Relaxed point defects in Bi2TeSe2 (R-3m)

Each is one defect in a periodic cell, named by the atoms that it adds and removes. Nearby atoms may have rearranged, and its site needn't be the most stable one. Unless it was free, the lattice is the bulk crystal's, which may come from another functional.

Si in place of one Bi atom (Bi19Se20SiTe10, atomic moments summing to 0.6 μB), relaxed in HSE06:
50
Lattice="-10.5889 3.6681 0 -4.2356 -4.8908 -9.9578 -6.3533 -6.1135 9.9578" pbc="T T T"
Te -4.256 -4.901 -9.906
Bi -8.47 -2.517 -7.839
Bi -12.672 -2.411 -7.812
Se -14.819 -3.653 -6.411
Se -10.572 -3.705 -6.392
Se -6.357 -3.702 -6.401
Se -12.685 0.042 -6.389
Se -8.483 -4.918 -3.551
Se -14.854 -1.237 -3.589
Se -6.379 -1.228 -3.567
Se -16.961 -4.906 -3.547
Se -12.728 -4.893 -3.547
Se -10.63 -1.219 -3.546
Bi -12.71 -2.414 -2.173
Bi -19.066 -6.138 -2.109
Bi -10.603 -6.134 -2.08
Bi -6.402 -6.142 -2.109
Bi -4.277 -2.429 -2.134
Bi -14.829 -6.001 -1.967
Bi -8.42 -2.496 -1.993
Bi -10.705 1.158 -2.007
Te -16.956 -7.321 0.026
Te -12.715 -7.314 0.027
Te -8.484 -7.344 0.007
Te -10.588 -3.676 0.024
Te -6.317 -3.686 -0.024
Te -14.833 -3.6 0.029
Te -12.786 -0.03 -0.002
Te -4.247 -0.024 0.017
Te -8.483 -0.022 0.065
Bi -16.864 -4.864 2.033
Bi -8.486 -4.845 2.03
Bi -2.084 -1.272 2.004
Bi -10.647 -1.151 2.021
Bi -10.575 -8.554 2.143
Bi -12.772 -4.903 2.061
Bi -6.392 -1.324 2.052
Si -14.818 -1.25 2.453
Se -6.073 -5.952 3.447
Se -4.242 -2.791 3.426
Se -10.583 -6.071 3.54
Se -8.521 -2.436 3.518
Se -12.992 -2.29 3.458
Se -14.823 -6.119 3.552
Se -8.47 -7.338 6.392
Se -14.826 -3.684 6.435
Se -10.618 -3.672 6.409
Se -6.395 -3.685 6.416
Bi -12.702 -4.856 7.814
Bi -8.527 -4.898 7.856

Si in place of one Bi atom (Bi19Se20SiTe10, charge -1), relaxed in HSE06:
50
Lattice="-10.5889 3.6681 0 -4.2356 -4.8908 -9.9578 -6.3533 -6.1135 9.9578" pbc="T T T"
Te -4.245 -4.888 -9.926
Bi -8.462 -2.479 -7.854
Bi -12.689 -2.425 -7.85
Se -14.832 -3.668 -6.416
Se -10.574 -3.694 -6.417
Se -6.36 -3.696 -6.412
Se -12.673 0.044 -6.412
Se -12.71 -4.901 -3.554
Se -14.839 -1.235 -3.576
Se -6.387 -1.226 -3.564
Se -16.948 -4.897 -3.544
Se -8.485 -4.918 -3.547
Se -10.602 -1.222 -3.53
Bi -19.076 -6.14 -2.095
Bi -10.598 -6.123 -2.087
Bi -6.374 -6.123 -2.103
Bi -12.687 -2.429 -2.134
Bi -4.266 -2.434 -2.127
Bi -14.832 -6.019 -1.997
Bi -8.418 -2.479 -2.01
Bi -10.679 1.171 -1.986
Te -16.95 -7.325 0.018
Te -12.707 -7.316 0.022
Te -8.473 -7.339 0.01
Te -10.582 -3.678 0.012
Te -6.311 -3.684 -0.029
Te -14.821 -3.607 -0.001
Te -12.766 -0.024 -0.023
Te -8.478 -0.019 0.045
Te -4.245 -0.016 0.008
Bi -10.575 -8.544 2.134
Bi -8.387 -4.878 2.074
Bi -16.857 -4.809 2.068
Bi -12.739 -4.829 2.091
Bi -6.335 -1.33 2.088
Bi -2.144 -1.309 2.059
Si -14.81 -1.242 2.135
Bi -10.675 -1.209 2.063
Se -6.082 -5.957 3.447
Se -4.228 -2.739 3.432
Se -10.559 -6.065 3.534
Se -8.488 -2.447 3.529
Se -12.958 -2.296 3.45
Se -14.81 -6.094 3.55
Se -8.481 -7.336 6.416
Se -14.826 -3.675 6.433
Se -10.618 -3.672 6.437
Se -6.383 -3.683 6.418
Bi -12.732 -4.86 7.854
Bi -8.522 -4.88 7.871

Ta in place of one Bi atom (Bi19Se20TaTe10, charge +2), loosely relaxed in r2SCAN+rVV10:
50
Lattice="-10.5889 3.6681 0 -4.2356 -4.8908 -9.9578 -6.3533 -6.1135 9.9578" pbc="T T T"
Te -4.24 -4.883 -9.917
Bi -8.462 -2.507 -7.81
Bi -12.661 -2.417 -7.763
Se -10.575 -3.71 -6.312
Se -6.335 -3.698 -6.327
Se -14.821 -3.625 -6.329
Se -12.659 0.036 -6.298
Se -16.955 -4.898 -3.633
Se -12.732 -4.891 -3.589
Se -8.469 -4.902 -3.591
Se -10.566 -1.254 -3.567
Se -14.828 -1.237 -3.627
Se -6.363 -1.234 -3.608
Bi -19.05 -6.083 -2.139
Bi -14.831 -6.11 -2.11
Bi -10.593 -6.13 -2.087
Bi -6.376 -6.125 -2.123
Bi -8.494 -2.462 -2.093
Bi -12.741 -2.444 -2.137
Bi -4.247 -2.441 -2.134
Bi -10.605 1.253 -2.117
Te -16.948 -7.324 0.041
Te -12.711 -7.329 0.04
Te -8.474 -7.347 0.014
Te -10.583 -3.664 0.049
Te -4.257 -0.007 -0.006
Te -6.211 -3.752 0.115
Te -14.824 -3.515 0.134
Te -12.846 -0.073 0.111
Te -8.478 0.001 0.08
Bi -16.908 -4.951 2.084
Bi -12.76 -4.961 2.1
Bi -8.53 -4.83 2.071
Ta -14.828 -1.219 2.059
Bi -6.408 -1.236 2.08
Bi -2.029 -1.204 2.051
Bi -10.593 -1.147 2.094
Bi -10.562 -8.542 2.184
Se -6.063 -5.95 3.37
Se -4.216 -2.784 3.368
Se -13 -2.294 3.384
Se -14.821 -6.146 3.631
Se -10.592 -6.066 3.631
Se -8.517 -2.414 3.599
Se -8.447 -7.337 6.335
Se -14.884 -3.699 6.342
Se -6.367 -3.672 6.348
Se -10.628 -3.626 6.341
Bi -12.707 -4.901 7.812
Bi -8.481 -4.891 7.85

Ta in place of one Bi atom (Bi19Se20TaTe10, atomic moments summing to 1.4 μB), loosely relaxed in r2SCAN+rVV10:
50
Lattice="-10.5889 3.6681 0 -4.2356 -4.8908 -9.9578 -6.3533 -6.1135 9.9578" pbc="T T T"
Te -4.238 -4.888 -9.949
Bi -8.465 -2.478 -7.82
Bi -12.678 -2.44 -7.801
Se -10.586 -3.695 -6.313
Se -6.347 -3.685 -6.328
Se -14.828 -3.64 -6.327
Se -12.673 0.019 -6.311
Se -16.955 -4.92 -3.621
Se -12.737 -4.914 -3.596
Se -8.509 -4.91 -3.601
Se -14.837 -1.223 -3.616
Se -10.538 -1.246 -3.582
Se -6.379 -1.235 -3.594
Bi -19.084 -6.099 -2.12
Bi -14.841 -6.119 -2.112
Bi -10.604 -6.12 -2.088
Bi -6.371 -6.119 -2.128
Bi -8.484 -2.453 -2.087
Bi -12.724 -2.444 -2.133
Bi -4.24 -2.42 -2.137
Bi -10.572 1.238 -2.095
Te -16.951 -7.332 0.023
Te -12.721 -7.35 0.027
Te -8.469 -7.346 0.015
Te -10.608 -3.668 0.021
Te -8.481 -0.008 0.018
Te -4.258 0.002 0.001
Te -6.226 -3.744 0.084
Te -14.824 -3.546 0.076
Te -12.818 -0.062 0.078
Ta -14.811 -1.227 2.024
Bi -16.902 -4.895 2.141
Bi -12.746 -4.909 2.14
Bi -8.497 -4.839 2.094
Bi -6.366 -1.259 2.136
Bi -10.606 -1.181 2.109
Bi -2.084 -1.225 2.1
Bi -10.561 -8.54 2.157
Se -6.082 -5.946 3.37
Se -4.212 -2.751 3.387
Se -12.955 -2.303 3.398
Se -10.584 -6.084 3.636
Se -8.501 -2.43 3.621
Se -14.815 -6.124 3.655
Se -8.438 -7.335 6.335
Se -14.874 -3.674 6.332
Se -6.367 -3.678 6.34
Se -10.622 -3.646 6.341
Bi -12.73 -4.865 7.843
Bi -8.475 -4.883 7.86

Ta in place of one Bi atom (Bi19Se20TaTe10, charge -1, atomic moments summing to 2.1 μB), loosely relaxed in r2SCAN+rVV10:
50
Lattice="-10.5889 3.6681 0 -4.2356 -4.8908 -9.9578 -6.3533 -6.1135 9.9578" pbc="T T T"
Te -4.251 -4.893 -9.935
Bi -8.475 -2.483 -7.843
Bi -12.697 -2.449 -7.811
Se -14.831 -3.652 -6.325
Se -10.584 -3.702 -6.323
Se -6.361 -3.695 -6.34
Se -12.691 0.007 -6.314
Se -16.974 -4.944 -3.611
Se -12.735 -4.915 -3.578
Se -8.491 -4.906 -3.585
Se -14.84 -1.254 -3.61
Se -6.381 -1.25 -3.586
Se -10.575 -1.234 -3.578
Bi -19.1 -6.109 -2.109
Bi -14.857 -6.13 -2.115
Bi -10.599 -6.106 -2.084
Bi -6.363 -6.131 -2.122
Bi -12.717 -2.452 -2.104
Bi -8.497 -2.443 -2.078
Bi -4.226 -2.444 -2.141
Bi -10.605 1.246 -2.09
Te -16.956 -7.335 0.024
Te -12.72 -7.349 0.026
Te -8.474 -7.35 0.025
Te -10.604 -3.666 0.021
Te -8.495 -0.019 0.025
Te -4.259 -0.016 -0.003
Te -6.261 -3.747 0.059
Te -14.832 -3.551 0.095
Te -12.826 -0.073 0.09
Ta -14.85 -1.209 2.011
Bi -10.577 -8.553 2.145
Bi -8.475 -4.872 2.136
Bi -6.354 -1.261 2.139
Bi -2.109 -1.243 2.103
Bi -16.918 -4.896 2.151
Bi -12.739 -4.907 2.153
Bi -10.62 -1.22 2.16
Se -6.085 -5.946 3.417
Se -4.241 -2.752 3.416
Se -13.051 -2.279 3.415
Se -14.815 -6.133 3.643
Se -10.586 -6.09 3.646
Se -8.492 -2.443 3.635
Se -8.443 -7.342 6.337
Se -14.897 -3.691 6.338
Se -6.361 -3.658 6.355
Se -10.632 -3.647 6.359
Bi -12.773 -4.899 7.876
Bi -8.496 -4.854 7.856

Ta in place of one Bi atom (Bi19Se20TaTe10, charge +1, atomic moments summing to 0.7 μB), loosely relaxed in r2SCAN+rVV10:
50
Lattice="-10.5889 3.6681 0 -4.2356 -4.8908 -9.9578 -6.3533 -6.1135 9.9578" pbc="T T T"
Te -4.238 -4.89 -9.939
Bi -8.47 -2.482 -7.812
Bi -12.668 -2.423 -7.785
Se -10.579 -3.69 -6.304
Se -6.343 -3.682 -6.322
Se -14.815 -3.635 -6.33
Se -12.669 0.03 -6.302
Se -16.955 -4.903 -3.618
Se -12.735 -4.9 -3.59
Se -8.484 -4.92 -3.602
Se -10.543 -1.254 -3.581
Se -14.835 -1.239 -3.623
Se -6.361 -1.238 -3.597
Bi -19.071 -6.097 -2.124
Bi -14.839 -6.113 -2.108
Bi -10.6 -6.134 -2.092
Bi -6.387 -6.129 -2.107
Bi -8.484 -2.463 -2.096
Bi -12.742 -2.444 -2.137
Bi -4.241 -2.437 -2.139
Bi -10.586 1.24 -2.114
Te -16.947 -7.333 0.026
Te -12.713 -7.344 0.028
Te -8.472 -7.346 0.012
Te -10.584 -3.677 0.046
Te -4.257 -0.001 0.003
Te -6.223 -3.736 0.104
Te -14.818 -3.53 0.098
Te -12.831 -0.06 0.095
Te -8.488 -0.015 0.053
Ta -14.814 -1.242 2.028
Bi -16.906 -4.915 2.13
Bi -12.75 -4.929 2.116
Bi -8.504 -4.83 2.077
Bi -10.614 -1.159 2.081
Bi -6.395 -1.239 2.121
Bi -2.063 -1.216 2.097
Bi -10.57 -8.549 2.167
Se -4.219 -2.753 3.336
Se -6.064 -5.949 3.39
Se -12.981 -2.292 3.414
Se -14.817 -6.123 3.648
Se -10.585 -6.071 3.621
Se -8.523 -2.418 3.603
Se -8.444 -7.349 6.329
Se -14.872 -3.687 6.333
Se -6.369 -3.681 6.342
Se -10.624 -3.634 6.34
Bi -12.706 -4.873 7.83
Bi -8.479 -4.894 7.857

Ta in place of one Bi atom (Bi19Se20TaTe10, charge +2), relaxed in HSE06:
50
Lattice="-10.5889 3.6681 0 -4.2356 -4.8908 -9.9578 -6.3533 -6.1135 9.9578" pbc="T T T"
Te -4.247 -4.883 -9.923
Bi -8.458 -2.51 -7.838
Bi -12.655 -2.418 -7.796
Se -10.58 -3.709 -6.377
Se -6.329 -3.697 -6.387
Se -14.814 -3.623 -6.388
Se -12.662 0.03 -6.362
Se -16.958 -4.895 -3.567
Se -14.827 -1.237 -3.571
Se -12.74 -4.888 -3.53
Se -8.47 -4.893 -3.527
Se -10.566 -1.256 -3.51
Se -6.362 -1.228 -3.545
Bi -19.051 -6.078 -2.111
Bi -14.835 -6.109 -2.08
Bi -10.596 -6.128 -2.059
Bi -6.383 -6.121 -2.091
Bi -8.502 -2.458 -2.062
Bi -12.749 -2.442 -2.109
Bi -4.255 -2.442 -2.098
Bi -10.605 1.254 -2.088
Te -16.949 -7.32 0.041
Te -12.712 -7.322 0.039
Te -8.473 -7.347 0.01
Te -4.257 -0.007 -0.006
Te -6.19 -3.764 0.12
Te -10.581 -3.669 0.051
Te -14.822 -3.496 0.139
Te -12.865 -0.084 0.12
Te -8.474 -0.006 0.083
Bi -16.899 -4.959 2.049
Bi -8.529 -4.821 2.036
Ta -14.823 -1.22 2.036
Bi -6.411 -1.243 2.042
Bi -2.017 -1.208 2.018
Bi -12.764 -4.961 2.065
Bi -10.591 -1.141 2.057
Bi -10.561 -8.542 2.153
Se -6.057 -5.949 3.302
Se -4.216 -2.786 3.305
Se -12.999 -2.289 3.325
Se -8.516 -2.412 3.533
Se -14.818 -6.148 3.568
Se -10.591 -6.069 3.56
Se -8.45 -7.341 6.404
Se -14.886 -3.707 6.412
Se -6.373 -3.672 6.418
Se -10.626 -3.626 6.41
Bi -12.701 -4.903 7.846
Bi -8.48 -4.898 7.884

Ta in place of one Bi atom (Bi19Se20TaTe10, charge +1, atomic moments summing to 0.7 μB), relaxed in HSE06:
50
Lattice="-10.5889 3.6681 0 -4.2356 -4.8908 -9.9578 -6.3533 -6.1135 9.9578" pbc="T T T"
Te -4.245 -4.888 -9.947
Bi -8.466 -2.483 -7.847
Bi -12.664 -2.428 -7.824
Se -10.58 -3.688 -6.373
Se -6.344 -3.684 -6.385
Se -14.812 -3.634 -6.389
Se -12.669 0.029 -6.376
Se -16.956 -4.897 -3.554
Se -14.83 -1.238 -3.56
Se -12.741 -4.896 -3.531
Se -8.483 -4.905 -3.537
Se -10.543 -1.257 -3.521
Se -6.36 -1.234 -3.537
Bi -19.075 -6.095 -2.093
Bi -14.845 -6.113 -2.08
Bi -10.602 -6.129 -2.063
Bi -6.394 -6.124 -2.081
Bi -8.487 -2.456 -2.065
Bi -12.742 -2.444 -2.107
Bi -4.249 -2.435 -2.106
Bi -10.587 1.241 -2.08
Te -16.95 -7.333 0.024
Te -12.713 -7.335 0.023
Te -8.471 -7.349 0.007
Te -4.255 -0.001 0.001
Te -10.578 -3.678 0.05
Te -6.203 -3.748 0.114
Te -14.816 -3.508 0.102
Te -12.849 -0.076 0.105
Te -8.489 -0.018 0.055
Bi -8.494 -4.828 2.047
Ta -14.809 -1.249 1.977
Bi -10.575 -8.548 2.134
Bi -16.895 -4.909 2.096
Bi -12.75 -4.921 2.089
Bi -10.609 -1.157 2.051
Bi -6.383 -1.25 2.085
Bi -2.066 -1.23 2.067
Se -6.056 -5.957 3.325
Se -4.223 -2.75 3.274
Se -12.983 -2.295 3.347
Se -8.511 -2.419 3.54
Se -14.818 -6.122 3.587
Se -10.585 -6.074 3.552
Se -8.455 -7.354 6.405
Se -14.877 -3.699 6.405
Se -6.375 -3.676 6.413
Se -10.629 -3.632 6.415
Bi -12.71 -4.877 7.873
Bi -8.479 -4.894 7.896

Ta in place of one Bi atom (Bi19Se20TaTe10, atomic moments summing to 1.4 μB), relaxed in HSE06:
50
Lattice="-10.5889 3.6681 0 -4.2356 -4.8908 -9.9578 -6.3533 -6.1135 9.9578" pbc="T T T"
Te -4.244 -4.886 -9.953
Bi -8.462 -2.471 -7.858
Bi -12.673 -2.444 -7.843
Se -10.582 -3.692 -6.389
Se -6.351 -3.687 -6.398
Se -14.824 -3.649 -6.389
Se -12.678 0.019 -6.387
Se -16.952 -4.911 -3.551
Se -12.737 -4.907 -3.535
Se -8.502 -4.897 -3.534
Se -14.838 -1.236 -3.55
Se -10.545 -1.246 -3.519
Se -6.38 -1.232 -3.531
Bi -19.082 -6.098 -2.086
Bi -14.841 -6.116 -2.084
Bi -10.6 -6.114 -2.059
Bi -6.378 -6.116 -2.092
Bi -12.721 -2.454 -2.088
Bi -8.49 -2.443 -2.058
Bi -4.249 -2.429 -2.109
Bi -10.587 1.235 -2.061
Te -16.952 -7.331 0.021
Te -12.718 -7.341 0.019
Te -8.472 -7.346 0.011
Te -10.6 -3.669 0.021
Te -8.483 -0.009 0.019
Te -4.25 0 0.001
Te -6.213 -3.752 0.087
Te -14.823 -3.527 0.075
Te -12.833 -0.076 0.083
Ta -14.809 -1.23 1.95
Bi -10.571 -8.54 2.118
Bi -16.894 -4.883 2.117
Bi -12.735 -4.892 2.109
Bi -8.464 -4.848 2.08
Bi -6.36 -1.267 2.093
Bi -10.617 -1.193 2.089
Bi -2.089 -1.244 2.072
Se -6.091 -5.954 3.313
Se -4.223 -2.736 3.307
Se -12.951 -2.306 3.335
Se -14.812 -6.11 3.593
Se -10.579 -6.083 3.568
Se -8.488 -2.434 3.56
Se -8.45 -7.341 6.407
Se -14.88 -3.689 6.411
Se -6.367 -3.673 6.412
Se -10.623 -3.639 6.418
Bi -12.735 -4.874 7.893
Bi -8.478 -4.883 7.892

Ta in place of one Bi atom (Bi19Se20TaTe10, charge -1, atomic moments summing to 2.1 μB), relaxed in HSE06:
50
Lattice="-10.5889 3.6681 0 -4.2356 -4.8908 -9.9578 -6.3533 -6.1135 9.9578" pbc="T T T"
Te -4.26 -4.892 -9.932
Bi -12.688 -2.451 -7.851
Bi -8.465 -2.481 -7.871
Se -14.827 -3.656 -6.393
Se -10.586 -3.704 -6.399
Se -6.358 -3.701 -6.409
Se -12.683 0.009 -6.397
Se -16.968 -4.938 -3.531
Se -12.729 -4.908 -3.509
Se -8.486 -4.902 -3.515
Se -14.839 -1.253 -3.537
Se -10.57 -1.241 -3.501
Se -6.376 -1.236 -3.519
Bi -19.105 -6.108 -2.071
Bi -14.857 -6.128 -2.081
Bi -10.602 -6.104 -2.052
Bi -6.372 -6.125 -2.087
Bi -12.72 -2.451 -2.063
Bi -8.492 -2.443 -2.051
Bi -4.233 -2.449 -2.098
Bi -10.617 1.241 -2.056
Te -8.473 -7.353 0.024
Te -16.952 -7.332 0.029
Te -12.713 -7.346 0.028
Te -10.602 -3.665 0.021
Te -8.497 -0.019 0.02
Te -4.257 -0.013 0.001
Te -6.242 -3.756 0.072
Te -14.829 -3.527 0.099
Te -12.848 -0.086 0.097
Ta -14.847 -1.22 1.958
Bi -10.577 -8.55 2.112
Bi -16.903 -4.892 2.109
Bi -12.743 -4.904 2.111
Bi -8.469 -4.866 2.094
Bi -6.358 -1.267 2.097
Bi -2.102 -1.259 2.074
Bi -10.624 -1.217 2.126
Se -6.115 -5.953 3.338
Se -4.252 -2.738 3.328
Se -13.02 -2.29 3.33
Se -14.814 -6.127 3.583
Se -10.586 -6.082 3.57
Se -8.498 -2.441 3.565
Se -8.461 -7.348 6.415
Se -14.905 -3.701 6.419
Se -6.367 -3.663 6.427
Se -10.628 -3.638 6.433
Bi -12.776 -4.904 7.921
Bi -8.502 -4.859 7.89

Mo in place of one Bi atom (Bi19MoSe20Te10, charge +3), loosely relaxed in r2SCAN+rVV10:
50
Lattice="-10.5889 3.6681 0 -4.2356 -4.8908 -9.9578 -6.3533 -6.1135 9.9578" pbc="T T T"
Te -4.232 -4.878 -9.908
Bi -8.46 -2.519 -7.799
Bi -12.651 -2.402 -7.736
Se -10.577 -3.723 -6.299
Se -6.329 -3.698 -6.314
Se -14.831 -3.615 -6.327
Se -12.648 0.043 -6.28
Se -16.958 -4.903 -3.659
Se -12.735 -4.887 -3.581
Se -8.461 -4.895 -3.583
Se -10.562 -1.259 -3.552
Se -14.83 -1.239 -3.617
Se -6.364 -1.242 -3.615
Bi -19.036 -6.077 -2.169
Bi -14.823 -6.106 -2.116
Bi -10.585 -6.136 -2.097
Bi -6.374 -6.127 -2.108
Bi -8.499 -2.465 -2.084
Bi -4.261 -2.453 -2.118
Bi -12.757 -2.439 -2.117
Bi -10.615 1.259 -2.131
Te -8.48 -7.354 0.018
Te -12.714 -7.331 0.045
Te -4.265 0.001 -0.021
Te -16.951 -7.326 0.054
Te -10.582 -3.672 0.057
Te -12.869 -0.081 0.143
Te -8.472 0.016 0.108
Te -6.174 -3.776 0.154
Te -14.82 -3.494 0.169
Bi -1.993 -1.168 2.028
Bi -16.906 -4.983 2.059
Bi -12.776 -4.995 2.085
Bi -8.56 -4.817 2.061
Mo -14.837 -1.218 2.119
Bi -6.439 -1.22 2.071
Bi -10.587 -1.12 2.086
Bi -10.554 -8.539 2.207
Se -6.032 -5.924 3.334
Se -4.204 -2.835 3.333
Se -13.034 -2.279 3.342
Se -14.826 -6.153 3.63
Se -10.596 -6.059 3.64
Se -8.528 -2.407 3.596
Se -8.449 -7.339 6.335
Se -14.897 -3.695 6.311
Se -6.353 -3.683 6.32
Se -10.62 -3.62 6.324
Bi -12.694 -4.909 7.77
Bi -8.476 -4.9 7.835

Mo in place of one Bi atom (Bi19MoSe20Te10, charge +1, atomic moments summing to 1.8 μB), loosely relaxed in r2SCAN+rVV10:
50
Lattice="-10.5889 3.6681 0 -4.2356 -4.8908 -9.9578 -6.3533 -6.1135 9.9578" pbc="T T T"
Te -4.24 -4.881 -9.934
Bi -8.463 -2.487 -7.81
Bi -12.668 -2.433 -7.782
Se -10.572 -3.698 -6.309
Se -6.346 -3.693 -6.326
Se -14.828 -3.634 -6.325
Se -12.677 0.032 -6.305
Se -16.961 -4.905 -3.633
Se -12.732 -4.898 -3.59
Se -8.475 -4.907 -3.592
Se -10.56 -1.253 -3.566
Se -14.831 -1.232 -3.613
Se -6.374 -1.238 -3.6
Bi -19.061 -6.091 -2.129
Bi -14.838 -6.114 -2.117
Bi -10.592 -6.129 -2.087
Bi -6.372 -6.126 -2.114
Bi -12.733 -2.456 -2.117
Bi -8.492 -2.458 -2.083
Bi -4.243 -2.434 -2.125
Bi -10.591 1.237 -2.094
Te -16.948 -7.33 0.028
Te -12.719 -7.326 0.023
Te -8.476 -7.349 0.011
Te -10.594 -3.669 0.029
Te -8.481 -0.004 0.047
Te -4.25 0.01 -0.006
Te -6.222 -3.74 0.101
Te -14.823 -3.534 0.116
Te -12.833 -0.066 0.1
Mo -14.825 -1.221 1.981
Bi -16.901 -4.922 2.115
Bi -12.748 -4.907 2.127
Bi -8.486 -4.845 2.097
Bi -6.374 -1.262 2.111
Bi -10.612 -1.175 2.119
Bi -2.068 -1.229 2.073
Bi -10.575 -8.537 2.172
Se -6.063 -5.945 3.345
Se -4.215 -2.774 3.347
Se -12.997 -2.283 3.379
Se -14.82 -6.128 3.646
Se -10.579 -6.065 3.646
Se -8.502 -2.426 3.621
Se -8.44 -7.344 6.341
Se -14.887 -3.688 6.335
Se -6.354 -3.673 6.336
Se -10.63 -3.631 6.341
Bi -12.728 -4.893 7.826
Bi -8.476 -4.887 7.85

Mo in place of one Bi atom (Bi19MoSe20Te10, charge -1, atomic moments summing to 1.9 μB), loosely relaxed in r2SCAN+rVV10:
50
Lattice="-10.5889 3.6681 0 -4.2356 -4.8908 -9.9578 -6.3533 -6.1135 9.9578" pbc="T T T"
Te -4.263 -4.887 -9.92
Bi -8.468 -2.464 -7.815
Bi -12.692 -2.448 -7.787
Se -14.846 -3.673 -6.342
Se -10.578 -3.7 -6.327
Se -6.37 -3.693 -6.338
Se -12.671 0.032 -6.324
Se -16.976 -4.927 -3.603
Se -12.74 -4.921 -3.577
Se -8.489 -4.924 -3.587
Se -14.84 -1.23 -3.591
Se -10.527 -1.211 -3.572
Se -6.334 -1.206 -3.582
Bi -19.103 -6.121 -2.091
Bi -14.864 -6.128 -2.11
Bi -10.61 -6.125 -2.092
Bi -6.393 -6.137 -2.112
Bi -12.727 -2.442 -2.126
Bi -8.47 -2.421 -2.117
Bi -4.22 -2.418 -2.137
Bi -10.562 1.255 -2.096
Te -8.477 -7.357 0.015
Te -16.961 -7.313 0.04
Te -12.718 -7.336 0.032
Te -10.564 -3.676 -0.003
Te -8.482 -0.01 0.025
Te -4.258 -0.004 0.016
Te -6.248 -3.728 0.059
Te -14.797 -3.572 0.058
Te -12.785 -0.051 0.064
Mo -14.819 -1.216 1.826
Bi -12.718 -4.862 2.118
Bi -8.435 -4.878 2.114
Bi -6.353 -1.29 2.122
Bi -2.144 -1.279 2.142
Bi -10.659 -1.234 2.102
Bi -10.575 -8.54 2.179
Bi -16.893 -4.821 2.164
Se -6.041 -5.904 3.387
Se -4.267 -2.802 3.383
Se -12.997 -2.285 3.378
Se -14.794 -6.091 3.626
Se -10.559 -6.062 3.636
Se -8.503 -2.458 3.608
Se -8.424 -7.323 6.341
Se -14.853 -3.684 6.345
Se -10.631 -3.64 6.348
Se -6.381 -3.703 6.359
Bi -12.718 -4.861 7.896
Bi -8.481 -4.877 7.871

Mo in place of one Bi atom (Bi19MoSe20Te10, charge -3), relaxed in r2SCAN+rVV10:
50
Lattice="-10.5889 3.6681 0 -4.2356 -4.8908 -9.9578 -6.3533 -6.1135 9.9578" pbc="T T T"
Bi -8.349 -2.456 -7.777
Bi -12.746 -2.425 -7.798
Se -14.744 -3.801 -6.272
Se -10.565 -3.631 -6.317
Se -6.313 -3.521 -6.285
Se -12.677 0.027 -6.338
Se -12.716 -5.111 -3.689
Se -14.859 -1.255 -3.706
Se -16.956 -4.881 -3.575
Se -8.453 -4.902 -3.606
Se -10.508 -1.203 -3.631
Se -6.458 -1.087 -3.619
Bi -12.649 -2.459 -2.3
Bi -4.127 -2.419 -2.258
Bi -14.842 -6.09 -2.122
Bi -10.588 -6.096 -2.104
Bi -6.33 -6.098 -2.084
Bi -8.409 -2.395 -2.104
Bi -10.518 1.317 -2.106
Bi -19.1 -6.159 -1.99
Te -12.786 -0.186 -0.314
Te -10.589 -3.654 -0.071
Te -12.7 -7.309 0.021
Te -8.444 -7.315 -0.014
Te -4.199 -0.071 0.027
Te -8.54 -0.004 -0.007
Te -0.061 -0.025 0.025
Te -16.938 -7.292 0.065
Te -6.134 -3.662 0.052
Te -14.719 -3.385 0.152
Mo -14.521 -0.875 1.886
Bi -8.319 -4.859 2.017
Bi -16.799 -4.749 2.069
Bi -6.401 -1.173 2.144
Bi -10.608 -8.552 2.232
Bi -12.599 -4.819 2.187
Bi -2.521 -2.079 2.281
Bi -10.661 -1.342 2.312
Se -5.911 -5.814 3.229
Se -13.059 -2.158 3.438
Se -14.776 -6.032 3.581
Se -10.45 -6.046 3.628
Se -8.456 -2.473 3.612
Se -4.671 -2.788 3.689
Se -8.365 -7.29 6.292
Se -6.372 -3.722 6.435
Se -14.796 -3.634 6.368
Se -10.648 -3.613 6.393
Bi -8.493 -4.816 7.925
Bi -12.711 -4.931 7.997

Mo in place of one Bi atom (Bi19MoSe20Te10, charge -2, atomic moments summing to 1 μB), relaxed in r2SCAN+rVV10:
50
Lattice="-10.5889 3.6681 0 -4.2356 -4.8908 -9.9578 -6.3533 -6.1135 9.9578" pbc="T T T"
Bi -8.351 -2.467 -7.753
Bi -12.715 -2.399 -7.797
Se -14.751 -3.764 -6.333
Se -10.558 -3.643 -6.313
Se -6.307 -3.542 -6.285
Se -12.665 0.045 -6.33
Se -12.709 -5.081 -3.68
Se -14.839 -1.212 -3.666
Se -16.956 -4.873 -3.578
Se -8.457 -4.907 -3.604
Se -10.498 -1.2 -3.629
Se -6.356 -1.137 -3.591
Bi -12.662 -2.45 -2.285
Bi -4.169 -2.405 -2.189
Bi -14.839 -6.079 -2.138
Bi -10.598 -6.117 -2.1
Bi -6.355 -6.109 -2.101
Bi -8.431 -2.4 -2.123
Bi -10.524 1.33 -2.13
Bi -19.1 -6.168 -1.973
Te -12.734 -0.206 -0.222
Te -10.552 -3.678 -0.064
Te -12.702 -7.298 0.03
Te -8.435 -7.324 -0.014
Te -8.493 0.017 -0.024
Te -0.053 -0.027 0.029
Te -16.917 -7.299 0.05
Te -6.148 -3.668 0.066
Te -14.731 -3.392 0.139
Te -4.213 -0.05 0.071
Mo -14.609 -0.913 1.868
Bi -8.359 -4.869 2.041
Bi -16.823 -4.78 2.084
Bi -12.673 -4.809 2.14
Bi -10.574 -1.237 2.149
Bi -6.425 -1.182 2.134
Bi -10.623 -8.543 2.226
Bi -2.577 -2.052 2.319
Se -5.932 -5.861 3.255
Se -12.911 -2.197 3.37
Se -14.762 -6.028 3.612
Se -10.488 -6.033 3.609
Se -8.52 -2.466 3.602
Se -4.728 -2.814 3.708
Se -8.394 -7.282 6.311
Se -6.391 -3.744 6.442
Se -14.788 -3.647 6.372
Se -10.624 -3.61 6.376
Bi -8.486 -4.848 7.917
Bi -12.65 -4.894 7.969
